Relaxed structures: P212121 As2O5(101) on P312 SrGeTeO6(0001)

1 cell of As2O5(101) on 4 of SrGeTeO6(0001), with [010] along [01-10]; the film is strained by +3.5% and +3.2% in the plane and −1.9% along its normal. The learned potential PET-MAD placed the film on the substrate, for up to three pairs of terminations. DFT then relaxed up to 6 Å on each side of the interface, with the rest of the substrate held and the rest of the film rigid, and the same atoms of each slab alone.

The interface (40 As, 16 Ge, 196 O, 16 Sr and 16 Te atoms), relaxed in r2SCAN+rVV10:
284
Lattice="-7.6009 -4.3884 0 5.0672 -8.7767 0 0 0 56" pbc="T T F"
Sr -5.01 -8.8 7.058
Sr -7.543 -4.412 7.058
O -4.051 -10.528 8.213
O -2.06 -8.803 8.183
O 1.003 -7.052 8.225
O -6.584 -6.139 8.213
O -4.594 -4.415 8.183
O -1.53 -2.663 8.225
O -1.603 -11.455 8.256
O 0.999 -10.407 8.266
O 3.182 -8.802 8.287
O -4.137 -7.067 8.256
O -1.534 -6.019 8.266
O 0.648 -4.414 8.287
Ge -2.515 -10.201 9.348
Te -2.497 -7.294 9.296
Ge -0.008 -5.891 9.31
Ge -5.048 -5.812 9.348
Te -5.031 -2.906 9.296
Ge -2.542 -1.503 9.31
Te 2.508 -7.335 9.37
Te -0.026 -2.946 9.37
O -3.475 -11.47 10.407
O -0.965 -10.415 10.393
O -3.168 -8.772 10.4
O 1.933 -8.828 10.428
O -6.009 -7.082 10.407
O -0.917 -7.146 10.411
O -3.498 -6.027 10.393
O 1.558 -6.034 10.431
O -5.701 -4.383 10.4
O -0.601 -4.44 10.428
O -3.451 -2.758 10.411
O -0.976 -1.645 10.431
Sr -2.532 -13.157 12.047
Sr -5.066 -8.768 12.047
Sr 0.001 -8.786 12.046
Sr -2.533 -4.398 12.046
O -1.58 -11.488 13.67
O -4.092 -10.441 13.67
O 0.976 -10.441 13.67
O -1.929 -8.79 13.67
O 3.139 -8.79 13.67
O -4.114 -7.1 13.67
O 0.953 -7.1 13.67
O -6.625 -6.052 13.67
O -1.558 -6.052 13.67
O -4.462 -4.401 13.67
O 0.605 -4.401 13.67
O -1.58 -2.712 13.67
Ge -2.534 -10.239 14.745
Te -2.534 -7.314 14.745
Te 2.534 -7.314 14.745
Ge -5.067 -5.851 14.745
Ge 0 -5.851 14.745
Te -5.067 -2.926 14.745
Te 0 -2.926 14.745
Ge -2.534 -1.463 14.745
O -3.487 -11.488 15.819
O -0.976 -10.441 15.819
O -3.138 -8.79 15.819
O 1.929 -8.79 15.819
O -6.02 -7.1 15.819
O -0.953 -7.1 15.819
O -3.509 -6.052 15.819
O 1.558 -6.052 15.819
O -5.672 -4.401 15.819
O -0.605 -4.401 15.819
O -3.487 -2.712 15.819
O -0.976 -1.664 15.819
Sr 0 -8.777 17.443
Sr -2.534 -4.388 17.443
Sr 2.534 -4.388 17.443
Sr 0 0 17.443
O -1.58 -11.488 19.067
O -4.092 -10.441 19.067
O 0.976 -10.441 19.067
O -1.929 -8.79 19.067
O 3.139 -8.79 19.067
O -4.114 -7.1 19.067
O 0.953 -7.1 19.067
O -6.625 -6.052 19.067
O -1.558 -6.052 19.067
O -4.462 -4.401 19.067
O 0.605 -4.401 19.067
O -1.58 -2.712 19.067
Ge -2.534 -10.239 20.142
Te -2.534 -7.314 20.142
Te 2.534 -7.314 20.142
Ge -5.067 -5.851 20.142
Ge 0 -5.851 20.142
Te -5.067 -2.926 20.142
Te 0 -2.926 20.142
Ge -2.534 -1.463 20.142
O -3.487 -11.488 21.217
O -0.976 -10.441 21.217
O -3.138 -8.79 21.217
O 1.929 -8.79 21.217
O -6.02 -7.1 21.217
O -0.953 -7.1 21.217
O -3.509 -6.052 21.217
O 1.558 -6.052 21.217
O -5.672 -4.401 21.217
O -0.605 -4.401 21.217
O -3.487 -2.712 21.217
O -0.976 -1.664 21.217
Sr -2.569 -4.356 22.838
Sr -0.057 -0.039 22.83
Sr -0.044 -8.8 22.852
Sr 2.501 -4.366 22.852
O -1.596 -11.474 24.338
O 0.937 -10.45 24.449
O -1.608 -6.076 24.43
O 3.415 -6.09 24.423
O 0.573 -4.406 24.427
O -1.625 -2.716 24.424
O 0.906 -1.637 24.447
O 3.067 -8.806 24.462
O 0.863 -7.133 24.456
O -4.497 -4.409 24.476
O -4.223 -7.073 24.554
O -2.236 -8.792 24.712
Ge -2.609 -10.441 25.437
Te -0.05 -11.702 25.536
Ge -0.006 -5.84 25.508
Te -0.041 -2.917 25.543
Ge -2.56 -1.484 25.535
Te 2.451 -7.345 25.556
Te -2.642 -7.15 25.583
Ge -5.22 -5.791 25.614
O -1.083 -10.36 26.5
O -0.677 -4.455 26.518
O 1.836 -8.818 26.617
O -1.06 -7.166 26.605
O 4.068 -7.132 26.562
O 1.478 -6.09 26.623
O -5.797 -4.339 26.601
O -3.582 -2.655 26.634
O 1.528 -2.712 26.607
O -1.089 -1.749 26.635
O -3.567 -5.914 26.661
O -3.558 -8.698 27.181
Sr -0.035 -8.801 28.179
Sr -2.382 -4.145 28.158
As -4.152 -8.973 28.701
O -0.623 -5.904 28.945
O -3.642 -10.541 29.135
O -0.385 -11.008 29.215
O 1.823 -4.371 29.281
O 1.598 -7.123 29.541
O -3.232 -7.854 29.685
As 0.687 -5.637 29.846
O -1.073 -2.804 29.808
O -2.701 -12.672 29.896
O 2.546 -9.214 30.146
As 3.276 -7.594 30.056
O -3.247 -4.991 30.116
As -1.224 -11.79 30.368
As -1.857 -1.922 30.919
O -5.509 -4.237 31.2
O -1.882 -10.515 31.355
As -3.137 -7.518 31.435
O -1.464 -7.156 31.518
O 0.486 -5.248 31.48
O -3.328 -2.587 31.504
O 3.139 -6.928 31.608
As -3.636 -4.46 31.631
O -3.736 -8.931 32.133
O -4.133 -6.327 32.07
O -0.775 -1.35 32.107
O -1.941 -4.586 32.391
As -3.117 -10.647 32.658
As -0.813 -5.881 32.772
O -2.537 -12.27 33.113
O 0.534 -7.191 33.072
O -4.256 -4.034 33.307
O 2.551 -8.865 33.593
O -1.905 -9.815 33.705
As -0.722 -0.619 33.773
O 3.165 -6.144 33.928
O -6.611 -5.761 33.861
As 1.926 -7.336 34.027
O -1.875 -6.733 33.958
O 0.031 -4.739 33.954
As -5.177 -4.973 34.373
O -1.495 -2.243 34.399
O -4.251 -6.255 34.97
As -0.859 -3.686 34.999
As -1.922 -9.517 35.365
O -5.678 -3.686 35.4
O -0.286 -9.048 35.539
O 4.332 -8.79 35.45
O -2.242 -4.529 35.536
As -2.445 -6.377 35.616
O 1.597 -7.138 35.664
O -2.894 -8.18 35.819
O 0.357 -3.393 36.135
O -2.515 -10.807 36.282
O -0.815 -6.515 36.363
As -2.009 -12.604 36.593
As 0.32 -7.859 36.791
O -6.489 -5.484 37.038
O 1.657 -9.187 37.089
O -3.229 -5.994 37.231
O -1.38 -2.068 37.579
O -0.769 -11.851 37.724
O 4.249 -8.097 37.845
O -5.467 -7.721 37.846
As 0.42 -2.585 37.775
As 3.051 -9.315 38.025
O -0.777 -8.688 37.952
O 1.126 -6.736 37.998
As -4.048 -6.929 38.382
O -0.365 -4.199 38.407
O -3.122 -8.212 38.979
As 0.27 -5.642 39.008
As -0.793 -11.473 39.373
O -4.549 -5.642 39.408
O 0.844 -11.004 39.548
O -1.113 -6.485 39.545
O 0.394 -1.969 39.459
As -1.315 -8.333 39.624
O 2.726 -9.094 39.672
O -1.764 -10.136 39.827
O 1.486 -5.35 40.143
O -6.453 -3.986 40.29
O 0.315 -8.471 40.372
As -5.947 -5.783 40.601
As 1.449 -9.815 40.799
O -5.359 -7.44 41.047
O -2.281 -2.367 41.097
O -2.1 -7.951 41.24
O -0.251 -4.024 41.587
O -4.706 -5.03 41.733
As 1.549 -4.541 41.784
O -4.337 -9.678 41.855
O 0.311 -1.277 41.853
O 0.353 -10.644 41.96
O 2.255 -8.693 42.006
As -0.887 -2.494 42.033
As -2.919 -8.885 42.39
O 0.764 -6.155 42.416
O -1.992 -10.168 42.987
As 1.4 -7.598 43.016
As -4.731 -4.652 43.382
O -0.015 -8.434 43.536
O -3.389 -7.632 43.469
O -3.075 -4.133 43.466
O 1.533 -3.917 43.466
As -0.193 -10.293 43.622
O -1.201 -2.252 43.675
O -5.711 -3.321 43.856
O 2.609 -7.336 44.13
O -5.298 -5.946 44.289
O 1.428 -10.417 44.366
As -4.803 -7.788 44.655
As -2.467 -2.96 44.754
O -4.247 -9.469 45.016
O -1.154 -4.388 45.109
O -0.948 -9.931 45.325
O -3.114 -11.813 45.581
As 2.759 -6.606 45.778
O -3.629 -3.856 45.826
O -3.675 -7.048 45.88
O 0.952 -6.018 45.865
O 1.443 -3.299 45.917
O -1.714 -1.959 46.045
As 0.224 -4.481 46.084
As -1.897 -10.914 46.317
O 2.01 -8.145 46.457
As 2.616 -9.609 47.185
O -0.923 -11.936 47.289
O -2.919 -9.859 47.331
O 1.046 -10.412 47.429
As -4.185 -3.435 47.384
As -3.864 -6.61 47.543
O 3.399 -6.126 47.463
O -2.193 -6.07 47.689
O -4.75 -5.106 47.746
O -0.225 -4.281 47.722
O 3.587 -9.412 48.442
O -2.83 -3.545 48.515
O -4.383 -7.686 48.605
As -1.58 -4.816 48.798

The strained slab of P212121 As2O5(101) alone (40 As and 100 O atoms), relaxed in r2SCAN+rVV10:
140
Lattice="-7.6009 -4.3884 0 5.0672 -8.7767 0 0 0 33.6" pbc="T T F"
As -4.646 -8.998 6.718
O -0.958 -5.61 6.925
O 3.411 -6.331 6.995
O -0.969 -11.027 7.069
O -3.514 -8.074 7.792
O 1.1 -7.203 7.787
O 1.54 -4.496 7.787
As 0.246 -5.683 7.976
O 4.471 -8.315 8.118
As 2.828 -7.554 8.132
O -3.299 -4.067 8.057
O 2.174 -9.264 8.196
O -2.115 -3.251 8.182
As -1.638 -11.753 8.328
O -5.747 -4.232 9.065
As -2.518 -1.831 9.192
As -3.449 -7.601 9.44
O -2.25 -10.544 9.453
O -1.814 -7.136 9.603
O -0.034 -5.272 9.634
O 2.753 -6.846 9.688
O -4.422 -6.209 9.666
As -4.04 -4.354 9.742
O -3.912 -2.431 9.916
O -1.196 -1.482 10.183
O -4.06 -8.849 10.389
O -2.426 -4.589 10.52
As -3.485 -10.687 10.747
As -1.222 -5.902 10.85
O -2.932 -12.357 11.163
O 0.137 -7.232 11.208
O -4.759 -4.089 11.379
O 2.168 -8.897 11.657
O -2.258 -9.935 11.831
As -1.126 -0.661 11.881
O -2.308 -6.747 12.043
O 2.809 -6.209 12.05
O 0.569 -1.435 11.959
As 1.533 -7.367 12.132
O -0.409 -4.765 12.054
As -5.602 -5.017 12.477
O -1.919 -2.287 12.503
O -4.675 -6.3 13.074
As -1.283 -3.73 13.103
As -2.346 -9.561 13.469
O -6.103 -3.73 13.504
O -0.71 -9.092 13.644
O 3.908 -8.834 13.554
O -2.666 -4.573 13.64
As -2.869 -6.421 13.72
O 1.173 -7.182 13.768
O -3.318 -8.224 13.923
O -0.068 -3.438 14.239
O -2.939 -10.851 14.386
O -1.239 -6.559 14.467
As -2.433 -12.648 14.697
As -0.104 -7.903 14.895
O -6.913 -5.528 15.143
O 1.233 -9.232 15.193
O -3.653 -6.039 15.335
O -1.805 -2.112 15.683
O -1.193 -11.895 15.828
O 3.824 -8.141 15.949
As -0.004 -2.629 15.88
O 1.71 -3.377 15.95
As 2.627 -9.359 16.129
O -1.201 -8.732 16.056
O 0.701 -6.781 16.102
As -4.472 -6.973 16.486
O -0.79 -4.243 16.511
O -3.546 -8.256 17.083
As -0.154 -5.686 17.112
As -1.217 -11.517 17.477
O -4.973 -5.686 17.512
O -1.537 -6.529 17.649
O -0.03 -2.013 17.563
O 0.42 -11.048 17.652
As -1.74 -8.377 17.729
O 2.302 -9.138 17.776
O -2.188 -10.181 17.931
O 1.062 -5.394 18.247
O -6.877 -4.031 18.394
O -0.109 -8.515 18.476
As -6.371 -5.827 18.706
As 1.025 -9.859 18.903
O -5.783 -7.484 19.151
O -2.705 -2.411 19.202
O -2.524 -7.995 19.344
O -0.675 -4.068 19.691
O -5.131 -5.074 19.837
As 1.125 -4.585 19.888
O 2.839 -5.333 19.959
O -0.113 -1.321 19.957
O -0.071 -10.688 20.064
O 1.831 -8.737 20.11
As -1.311 -2.538 20.138
As -3.343 -8.929 20.494
O 0.34 -6.199 20.52
O -2.416 -10.212 21.091
As 0.975 -7.642 21.12
As -5.155 -4.696 21.486
O -0.439 -8.478 21.64
O -3.813 -7.676 21.573
O -3.499 -4.177 21.57
O 1.109 -3.961 21.57
As -0.617 -10.337 21.726
O -1.625 -2.296 21.779
O -1.068 -12.142 21.96
O 2.185 -7.38 22.235
O -5.722 -5.99 22.394
O 1.004 -10.461 22.47
As -5.227 -7.832 22.759
As -2.891 -3.004 22.858
O 2.929 -5.125 23.12
O -1.578 -4.432 23.213
O -1.373 -9.975 23.429
O 4.063 -7.468 23.685
As 2.335 -6.651 23.882
O -4.053 -3.9 23.93
O -4.099 -7.093 23.984
O 0.528 -6.062 23.969
O 1.018 -3.343 24.021
O -2.139 -2.003 24.149
As -0.2 -4.525 24.189
As -2.321 -10.958 24.421
O 1.585 -8.189 24.561
As 2.192 -9.653 25.289
O -1.347 -11.98 25.393
O -3.343 -9.903 25.435
O 0.622 -10.456 25.534
As -4.609 -3.479 25.488
As -4.288 -6.654 25.647
O 2.975 -6.17 25.567
O -2.617 -6.114 25.793
O -0.649 -4.325 25.826
O -5.174 -5.15 25.85
O 3.163 -9.457 26.546
O -3.254 -3.589 26.619
O -4.807 -7.731 26.71
As -2.004 -4.86 26.902
